Relaxed surfaces of Ti3Cu (Pm-3n)

Miller indices refer to the conventional cell with roughly a = 4.9 Å. A slab's termination, or an adsorbate's site, needn't be the most stable one. Unless it was free, the lattice is the bulk crystal's, which may come from another functional.

A (111) slab (16 Cu and 48 Ti atoms), relaxed in PBEsol:
64
Lattice="6.966 0 0 0 12.0654 0 0 0 26.0754" pbc="T T F"
Cu 6.939 12.059 7.626
Ti 4.156 0.353 8.125
Ti 1.71 2.173 8.13
Ti 1.053 9.518 8.137
Ti 4.477 3.214 8.18
Ti 0.648 6.557 8.177
Ti 5.352 8.332 8.17
Cu 0.001 4.045 8.883
Cu 3.478 10.037 8.941
Ti 2.626 4.548 9.425
Ti 5.196 6.046 9.423
Ti 1.739 0.028 9.53
Ti 6.077 1.484 9.516
Ti 2.625 7.525 9.456
Ti 6.113 10.559 9.542
Cu 3.466 2 10.194
Cu 0.012 8.055 10.208
Ti 0.914 2.523 10.893
Ti 5.196 4.021 10.857
Ti 0.883 5.571 10.874
Ti 4.386 8.513 10.9
Ti 1.706 10.015 10.926
Ti 4.325 11.603 10.921
Cu 6.962 0.001 11.641
Cu 3.487 6.034 11.589
Ti 5.223 2.007 12.316
Ti 2.635 3.533 12.302
Ti 6.089 6.543 12.31
Ti 1.747 8.028 12.346
Ti 2.593 0.499 12.355
Ti 6.091 9.557 12.362
Cu 0.009 4.036 13.018
Cu 3.474 10.041 13.057
Ti 0.89 1.512 13.72
Ti 4.358 4.519 13.713
Ti 1.736 6.049 13.73
Ti 5.226 0.003 13.759
Ti 4.36 7.533 13.765
Ti 0.848 10.544 13.773
Cu 3.487 2.01 14.435
Cu 6.962 8.042 14.487
Ti 1.777 4.061 15.15
Ti 6.124 2.473 15.154
Ti 6.063 5.564 15.176
Ti 2.6 8.505 15.202
Ti 5.253 10.055 15.218
Ti 2.569 11.554 15.183
Cu 0.017 0.011 15.881
Cu 3.471 6.021 15.867
Ti 1.744 1.983 16.546
Ti 4.336 3.517 16.533
Ti 4.372 0.527 16.559
Ti 0.858 6.551 16.62
Ti 5.253 8.031 16.653
Ti 0.857 9.528 16.651
Cu 0.005 4.04 17.134
Cu 3.482 10.032 17.192
Ti 2.43 4.558 17.938
Ti 5.097 5.744 17.905
Ti 2.835 7.519 17.898
Ti 5.972 10.862 17.896
Ti 1.773 11.903 17.946
Ti 6.293 1.658 17.951
Cu 3.51 2.017 18.449

A (111) slab (8 Cu and 24 Ti atoms), relaxed in PBEsol with the first 12 atoms held:
32
Lattice="6.966 0 0 3.483 6.0327 0 0 0 25.3644" pbc="T T F"
Ti 2.612 0.503 10.905
Ti 5.224 2.011 10.905
Ti 2.612 3.519 10.905
Cu 0 0 11.616
Ti 7.837 2.514 12.327
Ti 5.224 4.022 12.327
Ti 7.837 5.53 12.327
Cu 3.483 2.011 13.038
Ti 1.741 0 13.749
Ti 6.095 1.508 13.749
Ti 2.612 4.525 13.749
Cu 6.966 4.022 14.46
Cu 0 0 7.613
Ti 5.912 2.615 8.129
Ti 8.711 3.812 8.129
Ti 6.275 5.638 8.129
Cu 3.483 2.011 8.913
Ti 7.802 1.532 9.499
Ti 4.392 4.543 9.499
Ti 8.704 5.99 9.499
Cu 6.966 4.022 10.175
Ti 4.389 0.487 15.18
Ti 1.71 1.989 15.18
Ti 4.35 3.557 15.18
Cu 0 0 15.857
Ti 6.11 2.535 16.599
Ti 8.681 4.024 16.599
Ti 6.106 5.506 16.599
Cu 3.483 2.011 17.178
Ti 5.315 0.217 17.901
Ti 1.013 1.321 17.901
Ti 4.121 4.494 17.901

A (211) slab (12 Cu and 36 Ti atoms), relaxed in PBEsol:
48
Lattice="6.966 0 0 0 8.5316 0 0 0 25.76" pbc="T T F"
Ti 2.439 3.591 7.521
Ti 4.527 7.856 7.521
Ti 1.802 0.592 7.848
Ti 5.164 4.858 7.848
Cu 6.947 2.793 8.016
Cu 0.019 7.058 8.016
Ti 4.299 2.124 8.335
Ti 2.667 6.39 8.335
Ti 6.107 0.727 9.38
Ti 0.859 4.992 9.38
Ti 1.761 2.119 9.865
Cu 3.476 4.261 9.862
Ti 5.205 6.384 9.865
Cu 3.49 8.526 9.862
Ti 6.034 3.565 10.348
Ti 0.931 7.831 10.348
Ti 4.336 2.112 11.384
Ti 2.63 6.377 11.384
Cu 6.958 1.422 11.872
Ti 1.737 3.557 11.866
Cu 0.008 5.688 11.872
Ti 5.229 7.823 11.866
Ti 2.607 0.716 12.388
Ti 4.359 4.982 12.388
Ti 6.09 3.55 13.372
Ti 0.876 7.815 13.372
Ti 5.22 0.709 13.894
Cu 3.475 2.844 13.888
Ti 1.746 4.975 13.894
Cu 3.491 7.11 13.888
Ti 0.853 2.154 14.376
Ti 6.113 6.42 14.376
Ti 2.552 0.701 15.412
Ti 4.414 4.966 15.412
Cu 6.959 0.005 15.898
Ti 5.244 2.147 15.895
Cu 0.007 4.271 15.898
Ti 1.722 6.413 15.895
Ti 2.624 3.539 16.38
Ti 4.342 7.805 16.38
Ti 0.816 2.142 17.425
Ti 6.15 6.408 17.425
Cu 3.464 1.473 17.744
Cu 3.502 5.739 17.744
Ti 5.285 3.673 17.912
Ti 1.681 7.939 17.912
Ti 5.922 0.675 18.239
Ti 1.044 4.941 18.239

A (100) slab (12 Cu and 36 Ti atoms), relaxed in PBEsol:
48
Lattice="6.966 0 0 0 6.966 0 0 0 29.4771" pbc="T T F"
Ti 1.741 1.741 7.509
Cu 3.422 0.061 8.669
Ti 6.049 0.853 8.652
Ti 4.4 2.63 8.652
Cu 0.061 3.422 8.669
Ti 2.63 4.4 8.652
Ti 0.853 6.049 8.652
Ti 5.224 5.224 9.678
Ti 1.741 1.741 9.809
Cu 3.49 3.49 11.029
Cu 6.959 6.959 11.029
Ti 4.396 0.835 11.06
Ti 6.053 2.648 11.06
Ti 0.835 4.396 11.06
Ti 2.648 6.053 11.06
Ti 1.741 1.741 12.225
Ti 5.224 5.224 12.272
Cu 3.482 0.001 13.503
Ti 6.104 0.872 13.51
Ti 4.345 2.611 13.51
Cu 0.001 3.482 13.503
Ti 2.611 4.345 13.51
Ti 0.872 6.104 13.51
Ti 1.741 1.741 14.722
Ti 5.224 5.224 14.755
Ti 4.355 0.862 15.967
Ti 6.094 2.621 15.967
Cu 3.484 3.484 15.974
Ti 0.862 4.355 15.967
Ti 2.621 6.094 15.967
Cu 6.965 6.965 15.974
Ti 1.741 1.741 17.205
Ti 5.224 5.224 17.252
Cu 3.476 0.007 18.448
Ti 6.131 0.913 18.417
Ti 4.318 2.57 18.417
Cu 0.007 3.476 18.448
Ti 2.57 4.318 18.417
Ti 0.913 6.131 18.417
Ti 5.224 5.224 19.668
Ti 1.741 1.741 19.799
Ti 4.336 0.917 20.825
Ti 6.113 2.566 20.825
Cu 3.544 3.544 20.808
Ti 0.917 4.336 20.825
Ti 2.566 6.113 20.825
Cu 6.905 6.905 20.808
Ti 5.224 5.224 21.968

A (210) slab (20 Cu and 60 Ti atoms), relaxed in PBEsol:
80
Lattice="4.9257 0 0 0 22.0284 0 0 0 25.7142" pbc="T T F"
Cu 0 21.873 7.556
Ti 0 4.434 8.063
Ti 0 15.438 8.101
Ti 2.463 0.541 8.338
Ti 2.463 11.485 8.425
Cu 2.463 3.313 8.541
Ti 2.463 6.016 8.537
Cu 2.463 14.264 8.537
Ti 2.463 16.969 8.533
Ti 1.285 8.808 8.64
Ti 3.641 8.808 8.64
Ti 1.269 19.755 8.583
Ti 3.657 19.755 8.583
Ti 0 2.24 9.036
Ti 0 13.201 9.057
Cu 0 6.622 9.53
Cu 0 17.603 9.531
Ti 0 0.018 10.054
Ti 0 11.022 10.099
Ti 2.463 1.573 10.615
Ti 1.23 4.422 10.64
Ti 3.696 4.422 10.64
Ti 2.463 12.587 10.633
Cu 2.463 20.921 10.638
Ti 2.463 7.149 10.694
Cu 2.463 9.912 10.702
Ti 1.229 15.409 10.654
Ti 3.697 15.409 10.654
Ti 2.463 18.146 10.67
Ti 0 19.839 11.229
Ti 0 8.828 11.268
Cu 0 2.196 11.716
Cu 0 13.198 11.747
Ti 0 6.615 12.332
Ti 0 17.626 12.315
Ti 1.229 -0.001 12.832
Ti 3.697 -0.001 12.832
Ti 2.463 2.735 12.814
Ti 2.463 13.744 12.845
Cu 2.463 5.507 12.857
Ti 2.463 8.279 12.901
Ti 1.229 11.015 12.882
Ti 3.697 11.015 12.882
Cu 2.463 16.521 12.857
Ti 2.463 19.298 12.869
Ti 0 4.399 13.382
Ti 0 15.417 13.399
Cu 0 8.818 13.998
Cu 0 19.844 13.967
Ti 0 2.187 14.446
Ti 0 13.204 14.485
Cu 2.463 1.102 15.013
Ti 2.463 3.865 15.02
Ti 2.463 14.896 15.044
Ti 1.23 6.592 15.074
Ti 3.696 6.592 15.074
Ti 2.463 9.441 15.099
Cu 2.463 12.122 15.077
Ti 1.229 17.634 15.06
Ti 3.697 17.634 15.06
Ti 2.463 20.455 15.081
Ti 0 22.021 15.615
Ti 0 10.996 15.66
Cu 0 4.393 16.184
Cu 0 15.439 16.183
Ti 0 8.774 16.678
Ti 0 19.842 16.657
Ti 1.285 2.207 17.074
Ti 3.641 2.207 17.074
Ti 1.269 13.288 17.131
Ti 3.657 13.288 17.131
Ti 2.463 4.998 17.177
Cu 2.463 7.701 17.174
Ti 2.463 16.074 17.181
Cu 2.463 18.779 17.177
Ti 2.463 21.557 17.29
Ti 2.463 10.473 17.376
Ti 0 17.605 17.614
Ti 0 6.58 17.651
Cu 0 11.17 18.158

A (110) slab (6 Cu and 18 Ti atoms), relaxed in PBEsol with the first 8 atoms held:
24
Lattice="4.9257 0 0 0 6.966 0 0 0 24.2782" pbc="T T F"
Cu 2.463 0 10.833
Cu 0 3.483 10.833
Ti 2.463 4.354 11.704
Ti 0 6.095 11.704
Ti 1.231 1.741 12.574
Ti 3.694 1.741 12.574
Ti 0 4.354 13.445
Ti 2.463 6.095 13.445
Cu 2.463 3.554 7.559
Cu 0 6.895 7.559
Ti 2.463 0.761 8.174
Ti 0 2.722 8.174
Ti 1.231 5.224 9.172
Ti 3.694 5.224 9.172
Ti 0 0.917 9.929
Ti 2.463 2.566 9.929
Cu 0 0.001 14.299
Cu 2.463 3.482 14.299
Ti 2.463 0.869 15.24
Ti 0 2.614 15.24
Ti 1.231 5.224 16.038
Ti 3.694 5.224 16.038
Ti 0 0.705 16.785
Ti 2.463 2.778 16.785

A (221) slab (28 Cu and 84 Ti atoms), relaxed in PBEsol:
112
Lattice="11.0142 0 0 -4.4057 13.217 0 0 0 26.1933" pbc="T T F"
Cu 1.047 0.395 7.586
Ti 7.543 5.55 7.609
Ti 5.327 12.162 7.588
Ti 7.438 0.546 7.953
Ti 5.273 7.164 7.961
Ti 5.066 4.189 8.215
Ti 2.845 10.785 8.226
Ti -2.649 11 8.224
Ti -0.453 4.258 8.256
Cu 2.298 4.431 8.371
Cu 0.091 11.043 8.371
Ti 9.844 1.462 8.567
Ti 7.671 8.096 8.55
Ti 3.418 0.331 8.918
Ti 7.806 3.474 8.936
Ti 1.216 6.946 8.931
Ti 5.616 10.076 8.925
Cu 3.378 8.443 9.142
Cu 5.583 1.839 9.153
Ti 1.117 2.251 9.43
Ti -1.109 8.857 9.401
Ti -1.596 5.918 9.735
Ti -3.813 12.492 9.796
Ti 3.908 5.812 9.873
Cu 6.613 5.852 9.873
Ti 1.704 12.413 9.884
Cu 4.4 12.447 9.871
Ti 3.344 2.942 10.274
Ti 1.115 9.54 10.27
Ti 7.745 1.614 10.637
Cu -1.089 3.318 10.624
Ti 1.069 5.001 10.598
Ti 5.54 8.238 10.63
Cu -3.287 9.925 10.615
Ti -1.131 11.604 10.618
Ti 5.565 3.69 11.049
Ti 3.355 10.293 11.051
Cu 2.215 0.744 11.434
Ti 4.915 0.713 11.449
Ti 10.465 0.74 11.433
Ti 2.709 7.327 11.441
Ti 8.266 7.348 11.414
Cu 0.002 7.356 11.416
Ti 7.75 4.414 11.844
Ti 5.543 11.015 11.855
Ti 1.1 3.128 12.28
Cu 3.3 4.768 12.292
Ti 5.51 6.427 12.308
Ti -1.103 9.735 12.286
Cu 1.092 11.37 12.3
Ti 3.308 13.028 12.319
Ti -1.102 5.152 12.67
Ti -3.307 11.756 12.693
Ti 3.848 2.205 13.114
Cu 6.609 2.203 13.097
Ti 9.369 2.201 13.08
Ti 1.639 8.817 13.12
Cu 4.406 8.811 13.097
Ti 7.173 8.806 13.073
Ti 1.104 5.867 13.5
Ti -1.1 12.471 13.523
Ti 1.103 1.278 13.913
Ti 5.503 4.595 13.875
Cu 7.719 6.252 13.893
Ti -1.1 7.888 13.908
Ti 3.301 11.196 13.885
Cu 5.512 12.855 13.901
Ti 3.269 6.607 14.339
Ti 1.062 13.209 14.35
Ti 8.302 3.693 14.744
Cu -0.012 3.661 14.759
Ti 2.752 3.666 14.761
Cu -2.204 10.267 14.777
Ti 0.546 10.275 14.779
Ti 6.102 10.296 14.752
Ti 7.652 0.716 15.144
Ti 5.457 7.33 15.142
Cu 3.292 1.087 15.569
Ti 5.472 2.792 15.556
Ti -1.072 6.019 15.575
Cu 1.084 7.698 15.578
Ti 3.272 9.385 15.563
Ti -3.272 12.622 15.596
Ti 9.873 1.463 15.92
Ti 7.696 8.082 15.923
Cu 4.411 5.176 16.322
Ti 7.107 5.21 16.309
Cu 2.198 11.77 16.32
Ti 4.903 11.811 16.321
Ti 1.61 5.131 16.398
Ti -0.606 11.704 16.458
Ti 1.085 2.154 16.763
Ti -1.094 8.766 16.793
Cu 7.634 2.567 17.04
Cu 5.433 9.18 17.052
Ti 5.411 0.931 17.257
Ti -1.215 4.074 17.276
Ti 3.195 7.547 17.268
Ti -3.419 10.677 17.262
Ti 3.373 2.944 17.626
Ti 1.141 9.527 17.643
Cu 8.72 6.58 17.822
Cu 6.513 13.192 17.822
Ti 2.656 0.148 17.937
Ti 8.151 0.217 17.979
Ti 0.446 6.623 17.969
Ti 5.967 6.838 17.967
Ti 5.779 3.86 18.24
Ti 3.539 10.459 18.232
Cu 1.156 4.011 18.608
Ti 3.484 5.461 18.605
Ti 1.269 12.073 18.584

A (321) slab (16 Cu and 48 Ti atoms), relaxed in PBEsol:
64
Lattice="8.5316 0 0 2.8439 10.6407 0 0 0 24.5734" pbc="T T F"
Ti 3.36 8.448 7.501
Ti 5.195 5.85 7.667
Ti 7.913 1.599 7.769
Ti 9.371 7.068 7.853
Cu 9.804 9.792 7.886
Cu 5.576 9.908 7.896
Ti 4.917 0.965 7.974
Ti 3.533 3.715 8.072
Ti 9.065 4.217 8.643
Ti 2.193 1.779 8.715
Ti 6.335 3.371 8.902
Cu 2.853 6.076 8.947
Cu 7.193 6.072 9.046
Ti 7.756 8.67 8.99
Ti 4.876 7.815 9.383
Ti 3.567 10.475 9.447
Ti 6.367 0.609 9.983
Ti 10.604 8.524 10.009
Cu 4.276 2.296 10.285
Cu 8.516 2.276 10.295
Ti 5.006 4.934 10.294
Ti 6.457 10.275 10.304
Ti 2.128 4.002 10.6
Ti 9.249 6.593 10.656
Ti 7.811 4.712 11.277
Ti 6.395 7.409 11.31
Ti 2.143 1.144 11.639
Ti 3.548 6.437 11.633
Cu 8.512 9.112 11.628
Cu 4.266 9.134 11.658
Ti 6.402 2.838 11.95
Ti 7.81 0.208 11.983
Ti 4.973 0.962 12.624
Ti 3.565 3.593 12.591
Ti 9.232 2.656 12.935
Cu 1.422 5.306 12.915
Cu 5.707 5.329 12.945
Ti 2.14 8.004 12.94
Ti 7.824 7.032 13.264
Ti 6.409 9.729 13.297
Ti 4.97 7.848 13.918
Ti 3.559 10.439 13.974
Cu 2.859 1.524 14.279
Cu 7.1 1.505 14.289
Ti 7.762 4.166 14.269
Ti 9.214 9.507 14.279
Ti 5.008 3.191 14.591
Ti 3.616 5.917 14.564
Ti 2.12 3.966 15.126
Ti 9.343 6.626 15.19
Cu 7.026 8.369 15.527
Ti 6.464 5.771 15.584
Cu 2.835 8.365 15.626
Ti 5.04 0.43 15.671
Ti 0.651 2.021 15.858
Ti 5.155 10.224 15.931
Ti 7.842 0.085 16.502
Ti 6.458 2.836 16.6
Cu 8.643 4.533 16.677
Cu 4.415 4.648 16.688
Ti 4.848 7.373 16.72
Ti 3.462 2.201 16.804
Ti 9.024 8.591 16.906
Ti 2.327 5.993 17.072

A (310) slab (28 Cu and 84 Ti atoms), relaxed in PBEsol:
112
Lattice="9.8514 0 0 0 15.5764 0 0 0 25.6035" pbc="T T F"
Ti 1.104 13.267 7.642
Ti 3.822 13.267 7.642
Ti 2.463 0.109 7.752
Ti 7.389 0.354 7.821
Ti 5.096 4.284 7.932
Ti 9.681 4.284 7.932
Cu 7.389 3.041 8.212
Cu 2.463 3.061 8.205
Cu 0.047 10.814 8.324
Cu 4.879 10.814 8.324
Ti 0.071 1.937 8.576
Ti 4.855 1.937 8.576
Ti 2.463 5.659 8.551
Ti 7.389 5.807 8.598
Ti 1.257 8.48 9.04
Ti 3.668 8.48 9.04
Ti 6.165 8.539 9.025
Ti 8.612 8.539 9.025
Ti 2.463 11.366 9.134
Ti 7.389 11.34 9.188
Ti 0.01 15.235 9.321
Ti 4.916 15.235 9.321
Cu 0.001 6.229 9.655
Cu 4.925 6.229 9.655
Cu 7.389 14.032 9.677
Cu 2.463 14.006 9.768
Ti 7.389 1.149 10.031
Ti 2.463 1.131 10.069
Ti 0.005 12.864 10.126
Ti 4.921 12.864 10.126
Ti 1.21 3.895 10.449
Ti 3.716 3.895 10.449
Ti 6.172 3.909 10.484
Ti 8.606 3.909 10.484
Ti 2.463 6.58 10.853
Ti 7.389 6.631 10.859
Ti 4.93 10.509 10.853
Ti 9.847 10.509 10.853
Cu 0.002 1.556 11.237
Cu 4.924 1.556 11.237
Cu 7.389 9.35 11.229
Cu 2.463 9.342 11.252
Ti 7.389 12.022 11.598
Ti 0.011 8.181 11.667
Ti 4.914 8.181 11.667
Ti 2.463 12.03 11.653
Ti 1.24 14.801 12.037
Ti 3.686 14.801 12.037
Ti 6.147 14.779 12.011
Ti 8.63 14.779 12.011
Ti 2.463 1.948 12.419
Ti 7.389 1.916 12.375
Ti 0.009 5.843 12.418
Ti 4.917 5.843 12.418
Cu 2.463 4.671 12.79
Cu 7.389 4.675 12.813
Cu 0 12.461 12.802
Cu 4.926 12.461 12.802
Ti 4.934 3.503 13.186
Ti 9.843 3.503 13.186
Ti 2.463 7.43 13.228
Ti 7.389 7.398 13.184
Ti 1.221 10.143 13.592
Ti 3.704 10.143 13.592
Ti 6.166 10.121 13.566
Ti 8.611 10.121 13.566
Ti 4.937 1.165 13.936
Ti 9.84 1.165 13.936
Ti 2.463 12.901 14.005
Ti 7.389 12.893 13.951
Cu 7.389 0.004 14.351
Cu 4.928 7.79 14.366
Cu 9.85 7.79 14.366
Cu 2.463 15.572 14.374
Ti 2.463 2.715 14.744
Ti 7.389 2.766 14.75
Ti 0.004 14.413 14.751
Ti 4.921 14.413 14.751
Ti 1.246 5.437 15.12
Ti 3.68 5.437 15.12
Ti 6.135 5.451 15.155
Ti 8.642 5.451 15.155
Ti 7.389 8.215 15.534
Ti 4.93 12.058 15.477
Ti 9.847 12.058 15.477
Ti 2.463 8.197 15.573
Cu 7.389 10.916 15.836
Cu 4.927 3.117 15.949
Cu 9.85 3.117 15.949
Cu 2.463 10.891 15.927
Ti 4.935 9.688 16.283
Ti 9.842 9.688 16.283
Ti 2.463 13.582 16.415
Ti 7.389 13.556 16.469
Ti 1.24 0.806 16.578
Ti 3.686 0.806 16.578
Ti 6.183 0.866 16.564
Ti 8.594 0.866 16.564
Ti 2.463 3.539 17.006
Ti 4.996 7.409 17.027
Ti 9.781 7.409 17.027
Ti 7.389 3.686 17.053
Cu 4.972 14.109 17.28
Cu 9.805 14.109 17.28
Cu 2.463 6.305 17.392
Cu 7.389 6.285 17.398
Ti 0.17 5.062 17.672
Ti 4.756 5.062 17.672
Ti 2.463 8.992 17.782
Ti 7.389 9.237 17.852
Ti 6.029 11.655 17.961
Ti 8.748 11.655 17.961
